Relaxed surfaces of Ag (C2/m)

Miller indices refer to the conventional cell with roughly a = 46.4 Å, b = 2.9 Å, c = 9.8 Å, beta = 91.5°. A slab's termination, or an adsorbate's site, needn't be the most stable one. Unless it was free, the lattice is the bulk crystal's, which may come from another functional.

A (312) slab (Ag180), relaxed in PBEsol with the first 72 atoms held:
180
Lattice="11.3895 0 0 1.5999 23.5242 0 0 0 27.8329" pbc="T T F"
Ag 7.142 1.132 12.093
Ag 9.967 1.138 12.081
Ag 1.384 1.226 12.072
Ag 4.265 1.238 12.094
Ag 8.568 5.927 12.089
Ag 2.863 5.985 12.093
Ag 5.717 5.957 12.092
Ag 11.401 5.956 12.086
Ag 4.301 10.729 12.088
Ag 7.157 10.718 12.091
Ag 9.999 10.731 12.09
Ag 1.451 10.753 12.09
Ag 2.891 15.516 12.089
Ag 5.747 15.474 12.087
Ag 8.592 15.484 12.088
Ag 11.436 15.552 12.097
Ag 4.355 20.17 12.084
Ag 7.286 20.153 12.13
Ag 5.702 3.35 13.308
Ag 8.547 3.313 13.3
Ag 2.846 3.392 13.31
Ag 11.39 3.382 13.309
Ag 1.436 8.148 13.306
Ag 4.293 8.136 13.309
Ag 7.142 8.113 13.307
Ag 9.984 8.134 13.307
Ag 2.876 12.909 13.305
Ag 5.73 12.881 13.304
Ag 8.581 12.909 13.311
Ag 11.415 12.939 13.308
Ag 4.328 17.628 13.303
Ag 7.21 17.639 13.325
Ag 1.451 17.733 13.304
Ag 10.015 17.728 13.316
Ag 2.907 22.237 13.267
Ag 5.838 22.22 13.313
Ag 5.707 0.709 14.529
Ag 8.532 0.714 14.517
Ag 2.83 0.814 14.53
Ag 11.338 0.803 14.508
Ag 4.282 5.533 14.528
Ag 7.132 5.504 14.525
Ag 9.966 5.533 14.522
Ag 1.428 5.561 14.529
Ag 2.866 10.306 14.523
Ag 5.722 10.294 14.527
Ag 8.564 10.308 14.526
Ag 11.405 10.33 14.526
Ag 1.456 15.092 14.525
Ag 4.312 15.05 14.523
Ag 7.157 15.061 14.523
Ag 10.001 15.129 14.533
Ag 2.92 19.746 14.519
Ag 5.851 19.729 14.566
Ag 4.267 2.926 15.744
Ag 7.112 2.89 15.736
Ag 1.411 2.968 15.746
Ag 9.955 2.958 15.745
Ag 2.858 7.713 15.745
Ag 5.707 7.689 15.743
Ag 8.549 7.711 15.743
Ag 11.39 7.724 15.742
Ag 1.441 12.486 15.741
Ag 4.295 12.458 15.739
Ag 7.146 12.486 15.747
Ag 9.98 12.515 15.744
Ag 2.893 17.205 15.739
Ag 11.406 17.31 15.74
Ag 4.403 21.797 15.749
Ag 12.861 21.814 15.703
Ag 5.775 17.216 15.761
Ag 8.58 17.305 15.752
Ag 7.14 2.112 7.396
Ag 1.425 2.19 7.364
Ag 4.277 2.151 7.361
Ag 9.971 2.163 7.405
Ag 2.866 4.315 8.46
Ag 5.71 4.309 8.465
Ag 8.546 4.293 8.477
Ag 11.4 4.298 8.473
Ag 5.734 13.735 8.542
Ag 8.591 13.726 8.54
Ag 2.889 13.765 8.547
Ag 11.442 13.757 8.54
Ag 5.873 23.091 8.519
Ag 8.69 23.053 8.579
Ag 4.319 15.934 9.641
Ag 7.169 15.898 9.641
Ag 10.014 15.92 9.626
Ag 1.475 15.956 9.644
Ag 2.818 1.649 9.671
Ag 8.577 1.568 9.719
Ag 11.401 1.582 9.693
Ag 5.705 1.677 9.708
Ag 1.439 6.429 9.657
Ag 4.288 6.437 9.661
Ag 7.138 6.418 9.665
Ag 9.986 6.407 9.668
Ag 5.728 11.143 9.668
Ag 8.584 11.14 9.676
Ag 2.879 11.172 9.67
Ag 11.429 11.165 9.67
Ag 8.652 20.533 9.743
Ag 5.843 20.573 9.727
Ag 2.862 8.596 10.805
Ag 5.719 8.577 10.813
Ag 8.57 8.563 10.815
Ag 11.412 8.585 10.806
Ag 5.765 18.033 10.829
Ag 8.612 18.032 10.846
Ag 4.329 22.644 10.837
Ag 1.436 3.823 10.881
Ag 4.276 3.829 10.887
Ag 7.131 3.796 10.895
Ag 9.979 3.762 10.883
Ag 1.458 13.339 10.894
Ag 4.309 13.316 10.891
Ag 7.16 13.29 10.886
Ag 10.013 13.323 10.889
Ag 11.415 18.05 10.864
Ag 2.901 18.076 10.885
Ag 7.294 22.632 10.936
Ag 1.463 19.339 16.896
Ag 1.391 0.413 17.012
Ag 4.256 0.372 16.952
Ag 7.131 0.4 16.975
Ag 9.933 0.418 16.989
Ag 2.851 5.114 16.953
Ag 5.702 5.096 16.95
Ag 8.537 5.11 16.954
Ag 11.385 5.138 16.956
Ag 1.436 9.917 16.973
Ag 4.292 9.903 16.972
Ag 7.133 9.911 16.973
Ag 9.978 9.933 16.971
Ag 2.88 14.598 16.959
Ag 5.72 14.604 16.964
Ag 11.417 14.629 16.952
Ag 8.569 14.662 16.962
Ag 4.433 19.322 16.996
Ag 1.452 16.768 18.126
Ag 7.146 16.863 18.137
Ag 9.973 16.878 18.112
Ag 2.927 21.4 18.105
Ag 11.519 21.451 18.107
Ag 2.838 2.527 18.198
Ag 5.684 2.511 18.193
Ag 8.532 2.54 18.211
Ag 11.378 2.555 18.2
Ag 1.428 7.313 18.155
Ag 4.278 7.297 18.154
Ag 7.123 7.304 18.156
Ag 9.965 7.318 18.154
Ag 4.337 16.793 18.161
Ag 2.871 12.022 18.258
Ag 5.721 12.029 18.267
Ag 8.561 12.05 18.255
Ag 11.409 12.038 18.257
Ag 11.455 18.926 19.247
Ag 2.884 18.884 19.31
Ag 1.42 4.678 19.383
Ag 4.271 4.66 19.381
Ag 7.113 4.669 19.389
Ag 9.958 4.684 19.391
Ag 2.858 9.448 19.385
Ag 5.706 9.447 19.385
Ag 8.552 9.466 19.382
Ag 11.396 9.462 19.385
Ag 1.449 14.168 19.403
Ag 4.293 14.163 19.409
Ag 7.147 14.191 19.389
Ag 10 14.196 19.383
Ag 8.577 16.343 20.438
Ag 2.85 6.84 20.494
Ag 5.693 6.842 20.495
Ag 8.54 6.862 20.496
Ag 11.388 6.857 20.495
Ag 2.879 16.331 20.489
Ag 5.731 16.314 20.477
Ag 11.41 16.374 20.455

A (101) slab (Ag108), relaxed in PBEsol with the first 44 atoms held:
108
Lattice="2.8587 0 0 0 47.6702 0 0 0 28.8182" pbc="T T F"
Ag 0 26.4 11.551
Ag 1.429 28.775 11.849
Ag 1.429 7.218 11.989
Ag 0 31.157 12.04
Ag 0 9.739 12.242
Ag 1.429 33.607 12.242
Ag 1.429 12.224 12.482
Ag 0 36.061 12.493
Ag 0 14.706 12.726
Ag 1.429 38.539 12.731
Ag 1.429 17.178 12.977
Ag 0 41.014 12.972
Ag 0 19.66 13.221
Ag 1.429 43.493 13.209
Ag 1.429 22.144 13.461
Ag 0 45.947 13.46
Ag 1.429 0.727 13.663
Ag 0 24.666 13.714
Ag 0 3.108 13.854
Ag 1.429 5.484 14.152
Ag 0 7.902 14.393
Ag 1.429 31.637 14.408
Ag 1.429 10.357 14.637
Ag 0 34.114 14.649
Ag 0 12.828 14.877
Ag 1.429 36.604 14.879
Ag 1.429 15.294 15.129
Ag 0 39.092 15.124
Ag 0 17.777 15.368
Ag 1.429 41.575 15.363
Ag 1.429 20.264 15.612
Ag 0 44.041 15.615
Ag 0 22.755 15.843
Ag 1.429 46.511 15.855
Ag 0 1.296 16.099
Ag 1.429 25.232 16.084
Ag 1.429 3.714 16.34
Ag 0 6.09 16.638
Ag 1.429 8.471 16.829
Ag 0 32.203 16.778
Ag 0 10.922 17.032
Ag 1.429 34.724 17.031
Ag 1.429 13.375 17.283
Ag 0 37.209 17.271
Ag 0 30.112 7.321
Ag 1.429 32.532 7.439
Ag 0 8.75 7.513
Ag 1.429 11.164 7.679
Ag 0 34.964 7.679
Ag 0 13.583 7.923
Ag 1.429 37.4 7.918
Ag 1.429 16.018 8.169
Ag 0 39.835 8.166
Ag 0 18.455 8.409
Ag 1.429 42.273 8.402
Ag 0 44.702 8.643
Ag 1.429 20.893 8.654
Ag 0 23.327 8.901
Ag 1.429 47.112 8.981
Ag 1.429 25.748 9.106
Ag 0 28.158 9.342
Ag 0 6.832 9.592
Ag 1.429 30.599 9.655
Ag 0 33.062 9.845
Ag 1.429 9.211 9.866
Ag 0 11.664 10.09
Ag 1.429 35.513 10.081
Ag 1.429 14.122 10.327
Ag 0 37.962 10.331
Ag 0 16.582 10.573
Ag 1.429 40.422 10.569
Ag 1.429 19.044 10.818
Ag 0 42.883 10.812
Ag 0 21.505 11.062
Ag 1.429 45.347 11.075
Ag 0 0.189 11.3
Ag 1.429 23.973 11.321
Ag 0 15.861 17.521
Ag 1.429 39.68 17.522
Ag 1.429 18.33 17.761
Ag 0 42.144 17.767
Ag 0 20.789 18.004
Ag 1.429 44.606 18.012
Ag 0 47.068 18.239
Ag 1.429 23.224 18.251
Ag 0 25.651 18.443
Ag 1.429 1.92 18.473
Ag 1.429 28.02 18.458
Ag 0 30.399 18.8
Ag 1.429 32.883 19.131
Ag 0 9.149 19.155
Ag 1.429 11.563 19.463
Ag 0 35.371 19.489
Ag 0 14 19.68
Ag 1.429 37.813 19.678
Ag 1.429 16.444 19.924
Ag 0 40.251 19.924
Ag 0 18.882 20.165
Ag 1.429 42.686 20.169
Ag 1.429 21.312 20.418
Ag 0 45.111 20.417
Ag 1.429 47.513 20.631
Ag 0 23.737 20.654
Ag 0 2.205 20.828
Ag 1.429 26.154 20.834
Ag 0 28.55 20.913
Ag 1.429 30.949 21.246
Ag 0 33.372 21.466

A (71-1) slab (Ag180), relaxed in PBEsol:
180
Lattice="10.2569 0 0 -3.4024 25.0219 0 0 0 27.1978" pbc="T T F"
Ag 6.779 15.071 7.418
Ag 7.546 7.573 7.459
Ag 6.389 10.148 7.608
Ag 4.919 25.018 7.607
Ag 7.185 2.594 7.723
Ag 6.038 5.213 7.846
Ag 5.238 12.75 7.75
Ag 4.058 15.366 7.947
Ag 4.824 7.82 7.977
Ag 5.598 0.311 8.109
Ag 3.365 22.753 8.118
Ag 3.658 10.438 8.156
Ag 2.883 17.93 8.201
Ag 4.448 2.916 8.255
Ag 2.481 13.035 8.331
Ag 3.272 5.509 8.417
Ag 1.804 20.506 8.42
Ag 1.313 15.636 8.54
Ag 2.099 8.113 8.587
Ag 0.633 23.069 8.551
Ag 2.872 0.624 8.681
Ag 1.703 3.201 8.841
Ag 0.924 10.714 8.767
Ag 0.169 18.245 8.819
Ag -0.253 13.321 8.941
Ag 0.521 5.79 8.996
Ag -0.942 20.816 9.009
Ag -2.13 23.354 9.132
Ag -0.645 8.384 9.161
Ag -1.439 15.937 9.152
Ag 0.123 0.879 9.253
Ag 8.441 10.972 9.35
Ag 9.22 3.431 9.441
Ag 7.285 13.541 9.585
Ag 8.064 5.983 9.656
Ag 6.058 16.222 9.794
Ag 6.867 8.619 9.901
Ag 5.428 23.471 9.868
Ag 7.632 1.05 10.036
Ag 5.675 11.223 10.068
Ag 6.454 3.66 10.175
Ag 5.261 6.268 10.343
Ag 4.486 13.818 10.251
Ag 4.073 8.877 10.516
Ag 3.329 16.434 10.451
Ag 4.838 1.336 10.643
Ag 2.651 23.738 10.564
Ag 2.884 11.48 10.694
Ag 2.241 19.005 10.712
Ag 3.66 3.945 10.789
Ag 2.476 6.555 10.949
Ag 1.706 14.079 10.881
Ag 1.041 21.519 10.926
Ag 1.286 9.151 11.131
Ag 0.514 16.676 11.095
Ag -0.164 24.07 11.069
Ag 2.049 1.644 11.219
Ag 0.105 11.754 11.313
Ag -0.659 19.266 11.302
Ag 0.875 4.241 11.384
Ag -1.065 14.359 11.517
Ag -1.89 21.781 11.457
Ag -0.299 6.825 11.578
Ag -2.266 17.033 11.665
Ag -2.957 24.339 11.675
Ag 8.793 9.424 11.785
Ag 9.564 1.896 11.873
Ag 7.61 12.031 11.956
Ag 8.381 4.462 12.059
Ag 6.442 14.661 12.132
Ag 7.208 7.057 12.238
Ag 5.247 17.282 12.283
Ag 6.031 9.661 12.417
Ag 4.593 24.487 12.411
Ag 6.8 2.067 12.539
Ag 4.859 12.276 12.591
Ag 5.626 4.688 12.702
Ag 3.677 14.863 12.774
Ag 4.444 7.304 12.874
Ag 3.266 9.924 13.05
Ag 2.521 17.45 12.976
Ag 1.835 24.737 13.037
Ag 4.027 2.367 13.157
Ag 2.087 12.512 13.242
Ag 1.441 20.008 13.226
Ag 2.848 4.988 13.319
Ag 0.914 15.104 13.431
Ag 0.214 22.515 13.408
Ag 1.677 7.59 13.499
Ag 2.439 0.07 13.579
Ag -0.264 17.709 13.619
Ag 0.498 10.189 13.699
Ag 1.261 2.675 13.767
Ag -1.442 20.285 13.79
Ag -0.673 12.791 13.879
Ag 0.088 5.266 13.956
Ag -1.852 15.412 14.041
Ag -2.669 22.792 13.972
Ag 9.166 7.854 14.148
Ag 9.911 0.329 14.222
Ag 7.195 18.063 14.161
Ag 7.988 10.474 14.324
Ag 8.755 2.915 14.424
Ag 6.806 13.091 14.496
Ag 7.573 5.502 14.606
Ag 5.632 15.712 14.659
Ag 6.401 8.117 14.78
Ag 4.436 18.313 14.787
Ag 7.185 0.497 14.915
Ag 5.223 10.721 14.96
Ag 5.99 3.118 15.066
Ag 4.051 13.316 15.139
Ag 4.821 5.747 15.242
Ag 2.867 15.882 15.325
Ag 3.639 8.354 15.413
Ag 4.441 0.746 15.533
Ag 1.73 18.461 15.522
Ag 2.474 10.953 15.62
Ag 3.24 3.419 15.681
Ag 0.663 21.02 15.74
Ag 1.3 13.538 15.813
Ag 2.07 6.024 15.885
Ag -0.569 23.534 15.895
Ag 0.126 16.134 15.979
Ag 1.661 1.103 16.103
Ag 0.889 8.627 16.066
Ag -1.064 18.731 16.129
Ag -0.301 11.224 16.249
Ag 0.469 3.699 16.317
Ag -2.269 21.281 16.271
Ag -1.485 13.834 16.409
Ag -0.709 6.298 16.503
Ag 6.788 23.795 16.485
Ag 7.594 16.443 16.554
Ag 6.378 19.063 16.634
Ag 9.103 1.344 16.747
Ag 8.359 8.901 16.681
Ag 7.946 3.961 16.947
Ag 7.171 11.511 16.855
Ag 5.978 14.118 17.022
Ag 6.757 6.555 17.129
Ag 4.8 16.728 17.162
Ag 5.565 9.159 17.297
Ag 3.602 19.329 17.33
Ag 6.373 1.557 17.404
Ag 4.368 11.796 17.541
Ag 5.147 4.237 17.613
Ag 3.991 6.807 17.848
Ag 3.211 14.348 17.757
Ag 2.052 16.899 17.944
Ag 3.614 1.842 18.046
Ag 2.82 9.394 18.037
Ag 0.903 19.447 18.065
Ag 1.654 11.988 18.201
Ag -0.285 21.984 18.189
Ag 2.428 4.457 18.257
Ag 1.251 7.065 18.431
Ag 0.472 14.577 18.357
Ag -1.397 24.555 18.379
Ag -0.697 17.155 18.517
Ag 0.076 9.665 18.611
Ag -1.86 19.731 18.647
Ag 0.862 2.142 18.658
Ag -1.097 12.269 18.781
Ag -3.032 22.294 18.777
Ag -0.306 4.743 18.867
Ag 7.984 14.862 18.943
Ag 8.773 7.34 19.042
Ag 6.147 24.87 18.997
Ag 6.834 17.467 19.089
Ag 5.664 20.048 19.079
Ag 7.608 9.959 19.221
Ag 8.374 2.412 19.251
Ag 7.194 5.028 19.448
Ag 6.394 12.565 19.352
Ag 5.246 15.184 19.474
Ag 6.043 7.63 19.59
Ag 4.11 17.783 19.591
Ag 4.886 10.206 19.739
Ag 5.653 2.707 19.78

A (512) slab (Ag180), relaxed in PBEsol with the first 64 atoms held:
180
Lattice="11.3895 0 0 3.035 24.0713 0 0 0 26.8301" pbc="T T F"
Ag 2.9 8.679 11.509
Ag 5.741 8.692 11.509
Ag 8.598 8.68 11.511
Ag 11.448 8.657 11.506
Ag 8.66 20.776 11.509
Ag 11.591 20.754 11.553
Ag 1.448 1.174 11.961
Ag 10.012 1.168 11.973
Ag 4.254 1.263 11.961
Ag 7.135 1.272 11.984
Ag 7.181 13.429 11.989
Ag 10.035 13.402 11.985
Ag 12.886 13.429 11.996
Ag 4.331 13.458 11.996
Ag 11.438 5.938 12.454
Ag 2.882 5.968 12.454
Ag 5.734 5.995 12.464
Ag 8.587 5.967 12.46
Ag 8.633 18.124 12.465
Ag 11.515 18.133 12.488
Ag 2.931 18.222 12.488
Ag 5.757 18.229 12.477
Ag 1.48 10.718 12.941
Ag 4.321 10.739 12.943
Ag 7.171 10.716 12.938
Ag 10.028 10.704 12.941
Ag 7.212 22.713 12.896
Ag 10.143 22.692 12.94
Ag 11.417 3.215 13.394
Ag 2.871 3.282 13.41
Ag 5.716 3.292 13.412
Ag 8.573 3.251 13.406
Ag 8.617 15.436 13.418
Ag 11.462 15.446 13.42
Ag 2.916 15.513 13.436
Ag 5.761 15.478 13.424
Ag 1.464 8.011 13.889
Ag 4.306 8.024 13.889
Ag 7.163 8.013 13.892
Ag 10.013 7.989 13.887
Ag 7.225 20.108 13.89
Ag 10.156 20.087 13.934
Ag 11.402 0.506 14.342
Ag 2.819 0.596 14.342
Ag 8.577 0.5 14.353
Ag 5.7 0.605 14.365
Ag 8.6 12.734 14.366
Ag 2.896 12.79 14.376
Ag 5.746 12.761 14.37
Ag 11.451 12.761 14.376
Ag 1.447 5.3 14.835
Ag 4.299 5.327 14.845
Ag 7.152 5.3 14.841
Ag 10.003 5.27 14.834
Ag 7.198 17.456 14.846
Ag 10.08 17.465 14.869
Ag 4.321 17.561 14.857
Ag 12.885 17.554 14.869
Ag 5.736 10.048 15.319
Ag 8.593 10.036 15.321
Ag 11.434 10.05 15.322
Ag 2.886 10.072 15.324
Ag 5.777 22.046 15.277
Ag 8.708 22.024 15.321
Ag 4.357 14.747 7.327
Ag 7.195 14.748 7.338
Ag 10.038 14.723 7.332
Ag 12.894 14.72 7.324
Ag 1.451 2.64 7.402
Ag 7.147 2.64 7.356
Ag 10.007 2.599 7.386
Ag 4.297 2.67 7.365
Ag 10.03 12.029 8.19
Ag 12.884 12.03 8.198
Ag 4.338 12.051 8.196
Ag 7.182 12.05 8.194
Ag 10.172 24.041 8.255
Ag 12.988 23.998 8.317
Ag 2.929 16.789 8.631
Ag 11.472 16.769 8.644
Ag 2.884 4.666 8.67
Ag 5.737 4.694 8.654
Ag 8.578 4.685 8.66
Ag 11.416 4.662 8.675
Ag 5.782 16.814 8.659
Ag 8.624 16.796 8.657
Ag 1.485 9.361 9.142
Ag 4.33 9.383 9.139
Ag 7.174 9.382 9.135
Ag 10.022 9.366 9.137
Ag 10.126 21.414 9.203
Ag 12.919 21.367 9.19
Ag 2.882 1.864 9.634
Ag 5.689 1.93 9.616
Ag 2.925 14.082 9.623
Ag 5.762 14.087 9.628
Ag 8.614 14.07 9.628
Ag 11.465 14.052 9.62
Ag 11.443 1.847 9.658
Ag 8.572 1.954 9.658
Ag 1.47 6.677 10.019
Ag 4.308 6.702 10.01
Ag 7.159 6.711 10.018
Ag 10.009 6.692 10.022
Ag 10.072 18.777 10.042
Ag 4.335 18.769 10.084
Ag 7.208 18.801 10.109
Ag 12.92 18.773 10.06
Ag 8.624 23.367 10.517
Ag 2.909 11.386 10.556
Ag 5.755 11.394 10.557
Ag 8.602 11.373 10.552
Ag 11.453 11.369 10.553
Ag 11.594 23.341 10.614
Ag 1.459 3.928 11.025
Ag 4.308 3.984 11.028
Ag 7.147 3.992 11.034
Ag 9.999 3.961 11.038
Ag 10.053 16.105 11.04
Ag 12.895 16.118 11.038
Ag 7.19 16.125 11.052
Ag 4.347 16.154 11.057
Ag 1.439 2.611 15.793
Ag 4.28 2.624 15.79
Ag 7.144 2.604 15.778
Ag 9.987 2.574 15.773
Ag 7.186 14.737 15.796
Ag 10.025 14.745 15.802
Ag 4.334 14.768 15.792
Ag 12.874 14.801 15.805
Ag 5.774 19.459 16.216
Ag 8.579 7.335 16.273
Ag 11.424 7.343 16.274
Ag 2.88 7.36 16.277
Ag 5.731 7.356 16.278
Ag 8.744 19.433 16.313
Ag 10.161 23.999 16.721
Ag 13.033 24.031 16.746
Ag 4.324 12.037 16.808
Ag 7.174 12.018 16.812
Ag 10.025 12.027 16.82
Ag 12.864 12.051 16.811
Ag 4.449 24.027 16.77
Ag 7.297 24.023 16.788
Ag 8.571 4.642 17.202
Ag 11.408 4.646 17.207
Ag 2.869 4.677 17.211
Ag 5.72 4.659 17.203
Ag 5.761 16.775 17.172
Ag 8.645 16.799 17.214
Ag 2.89 16.881 17.172
Ag 11.452 16.865 17.196
Ag 4.45 21.433 17.64
Ag 7.243 21.386 17.627
Ag 7.159 9.346 17.695
Ag 10.004 9.346 17.691
Ag 1.459 9.368 17.688
Ag 4.312 9.362 17.693
Ag 5.71 1.933 18.173
Ag 8.551 1.915 18.171
Ag 11.405 1.94 18.199
Ag 2.861 1.96 18.186
Ag 5.755 14.044 18.17
Ag 8.596 14.035 18.176
Ag 2.917 14.066 18.155
Ag 11.45 14.063 18.16
Ag 4.381 18.802 18.513
Ag 1.45 6.699 18.632
Ag 4.304 6.7 18.64
Ag 7.151 6.678 18.636
Ag 9.995 6.678 18.634
Ag 7.196 18.759 18.575
Ag 4.326 16.13 19.444
Ag 12.882 16.088 19.428
Ag 1.439 4.008 19.506
Ag 4.295 4.005 19.498
Ag 7.139 3.981 19.492
Ag 9.977 3.982 19.503
Ag 7.186 16.088 19.474
Ag 10.036 16.058 19.465

A (203) slab (Ag144), relaxed in PBEsol with the first 82 atoms held:
144
Lattice="2.8587 0 0 1.4294 70.5183 0 0 0 30.2169" pbc="T T F"
Ag 1.429 8.173 11.68
Ag 2.859 22.49 11.667
Ag 1.429 36.5 11.681
Ag 1.429 64.808 11.701
Ag 2.859 50.597 11.762
Ag 1.429 24.853 12.018
Ag 2.859 10.642 12.079
Ag 2.859 38.949 12.099
Ag 1.429 52.96 12.114
Ag 2.859 67.277 12.1
Ag 1.429 13.107 12.492
Ag 2.859 27.203 12.478
Ag 1.429 41.409 12.512
Ag 2.859 55.391 12.482
Ag 1.429 69.732 12.509
Ag 2.859 15.568 12.899
Ag 1.429 29.599 12.882
Ag 2.859 43.872 12.919
Ag 1.429 57.822 12.899
Ag 1.429 18.011 13.319
Ag 2.859 32.032 13.293
Ag 1.429 46.37 13.343
Ag 2.859 60.279 13.305
Ag 1.429 6.122 13.675
Ag 2.859 20.459 13.725
Ag 1.429 34.48 13.699
Ag 1.429 62.731 13.713
Ag 2.859 8.62 14.099
Ag 1.429 22.893 14.136
Ag 2.859 36.923 14.119
Ag 2.859 65.188 14.118
Ag 1.429 11.083 14.506
Ag 2.859 25.289 14.54
Ag 1.429 39.384 14.526
Ag 2.859 53.278 14.509
Ag 1.429 67.619 14.536
Ag 2.859 13.542 14.919
Ag 2.859 41.85 14.938
Ag 1.429 55.733 14.917
Ag 2.859 70.05 14.904
Ag 1.429 27.638 14.999
Ag 2.859 1.895 15.256
Ag 1.429 15.991 15.336
Ag 1.429 44.319 15.338
Ag 2.859 58.202 15.317
Ag 2.859 30.002 15.351
Ag 1.429 4.244 15.715
Ag 2.859 18.451 15.749
Ag 1.429 32.432 15.72
Ag 2.859 46.774 15.747
Ag 1.429 60.667 15.729
Ag 2.859 6.641 16.119
Ag 2.859 34.863 16.137
Ag 2.859 63.128 16.137
Ag 1.429 20.913 16.157
Ag 1.429 9.074 16.53
Ag 1.429 37.32 16.542
Ag 2.859 23.412 16.58
Ag 1.429 65.571 16.556
Ag 2.859 11.522 16.937
Ag 1.429 53.682 16.912
Ag 2.859 39.773 16.951
Ag 2.859 68.02 16.963
Ag 2.859 56.18 17.336
Ag 1.429 13.965 17.356
Ag 1.429 42.23 17.356
Ag 1.429 70.453 17.373
Ag 1.429 30.32 17.746
Ag 1.429 58.643 17.744
Ag 1.429 2.331 17.778
Ag 2.859 16.426 17.763
Ag 2.859 44.661 17.773
Ag 1.429 47.092 18.141
Ag 2.859 4.68 18.237
Ag 1.429 18.891 18.176
Ag 2.859 32.775 18.155
Ag 2.859 61.102 18.156
Ag 2.859 49.455 18.493
Ag 1.429 7.043 18.589
Ag 2.859 21.361 18.575
Ag 1.429 35.244 18.554
Ag 1.429 63.551 18.574
Ag 2.859 38.176 7.305
Ag 1.429 52.256 7.337
Ag 1.429 40.573 7.635
Ag 2.859 54.665 7.613
Ag 2.859 42.973 8.043
Ag 1.429 57.076 8.02
Ag 1.429 28.936 8.101
Ag 2.859 31.281 8.447
Ag 1.429 45.378 8.45
Ag 2.859 59.495 8.422
Ag 1.429 33.659 8.817
Ag 2.859 47.776 8.833
Ag 1.429 61.915 8.845
Ag 2.859 36.063 9.169
Ag 1.429 50.164 9.221
Ag 2.859 64.341 9.257
Ag 1.429 66.758 9.642
Ag 1.429 38.496 9.675
Ag 2.859 52.583 9.698
Ag 2.859 40.958 10.079
Ag 1.429 55.027 10.053
Ag 2.859 69.154 10.127
Ag 2.859 29.123 10.469
Ag 1.429 43.402 10.485
Ag 2.859 57.461 10.457
Ag 1.429 15.209 10.556
Ag 2.859 17.638 10.872
Ag 1.429 31.623 10.871
Ag 2.859 45.847 10.911
Ag 1.429 59.892 10.872
Ag 2.859 5.828 11.315
Ag 1.429 20.056 11.289
Ag 2.859 34.074 11.254
Ag 1.429 48.256 11.324
Ag 2.859 62.342 11.283
Ag 1.429 23.705 18.941
Ag 1.429 51.791 18.903
Ag 2.859 9.477 18.967
Ag 2.859 37.707 18.971
Ag 2.859 65.977 19.003
Ag 2.859 54.191 19.345
Ag 1.429 11.894 19.385
Ag 1.429 40.153 19.376
Ag 1.429 68.43 19.383
Ag 2.859 14.323 19.7
Ag 1.429 0.412 19.786
Ag 2.859 42.58 19.794
Ag 1.429 56.633 19.771
Ag 1.429 45.002 20.205
Ag 2.859 59.083 20.176
Ag 2.859 47.408 20.59
Ag 1.429 61.553 20.579
Ag 1.429 49.81 20.955
Ag 2.859 63.986 21.087
Ag 2.859 52.208 21.389
Ag 1.429 66.391 21.437
Ag 1.429 54.625 21.794
Ag 2.859 68.769 21.809
Ag 2.859 0.595 22.152
Ag 2.859 57.051 22.208
Ag 1.429 59.46 22.613
Ag 2.859 61.869 22.947
